Hexagonal YPtAs from first principles

YPtAs was derived from LaPtAs (P-6m2; itself a constructed crystal) by replacing La by Y.

The geometry is from r2SCAN (our DFT code, 500 eV cutoff) under symmetry constraints. Values from PBEsol (our DFT code) follow a separate relaxation.

Computing times, on virtual CPUs of a shared AMD EPYC server
Method | k-points | One run
r2SCAN (our DFT code) | 10×10×10 | 28 s on 1 CPU
PBEsol (our DFT code) | 10×10×10 | 21 s on 1 CPU
rSCAN (GPAW) | 10×10×10 | not given
HSE06 (our DFT code) | 8×8×8 | 48 s on 2 CPUs
HSEsol (our DFT code) | 8×8×8 | 50 s on 2 CPUs
One run is the wall time to compute the 3-atom cell from scratch, at fixed geometry with those k-points, plus any analysis of its bands, orbitals and charges, which differs between methods.

The plasma energy is the unscreened one, from the bands' slopes on the Fermi surface, which was sampled on a fine grid of its own, and not on the k-mesh. It is not the plasmon's energy, which is shifted by transitions between bands. Among metals that have been measured, Drude fits to optical data mostly come within 10% of such values for simple and noble metals. They are up to about 40% lower for transition metals and their compounds, and lower still for strongly correlated ones. The mean over directions is a root mean square. Spin-orbit coupling can matter with Pt: in tests on metals with 5d elements, it lowered the plasma energy by 5% typically and 17% at most. The product ρλ of resistivity and mean free path follows from the Fermi surface alone, which was sampled on a fine grid of its own, and not on the k-mesh. It assumes one mean free path λ for all electrons, and gives neither ρ nor λ by itself. The smaller it is, the less resistivity a thin film's or wire's surfaces add. As a guide to real films it is rough: among metals that have been measured, fits to resistivity against thickness match it for some, and are larger for most, at times tenfold. The mean over directions is a harmonic one, and can be far from the value in any one direction: here the values in the basal plane and along c differ by a factor of up to 1.6. Spin-orbit coupling can matter with Pt: in tests on W and Pt, it raised ρλ by 10 to 25%.

data_YPtAs
_symmetry_space_group_name_H-M 'P-6m2'
_symmetry_Int_Tables_number 187
_cell_length_a 4.255
_cell_length_b 4.255
_cell_length_c 3.887
_cell_angle_alpha 90
_cell_angle_beta 90
_cell_angle_gamma 120
loop_
_atom_site_label
_atom_site_fract_x
_atom_site_fract_y
_atom_site_fract_z
As1 0.6667 0.3333 0.5
Y1 0 0 0
Pt1 0.3333 0.6667 0.5

At 0 K, PBEsol finds an imaginary vibration in a supercell of 144 atoms, which may only come from too few k-points.

Method | Formation energy (eV/atom) | Volume per atom (Å³) | Drude plasma energy (mean over directions), in eV | Resistivity times mean free path, ρλ (mean over directions), in 10⁻¹⁶ Ω m²
r2SCAN | −1.382 | 20.31 | 3.99 | 19.9
PBEsol | −1.244 | 19.74 | 4.18 | 17.6

It has no band gap in r2SCAN. It has none in HSE06 or HSEsol either. VdW-DF2 in the program VASP disagrees on the volume per atom, giving 22.34 Å³.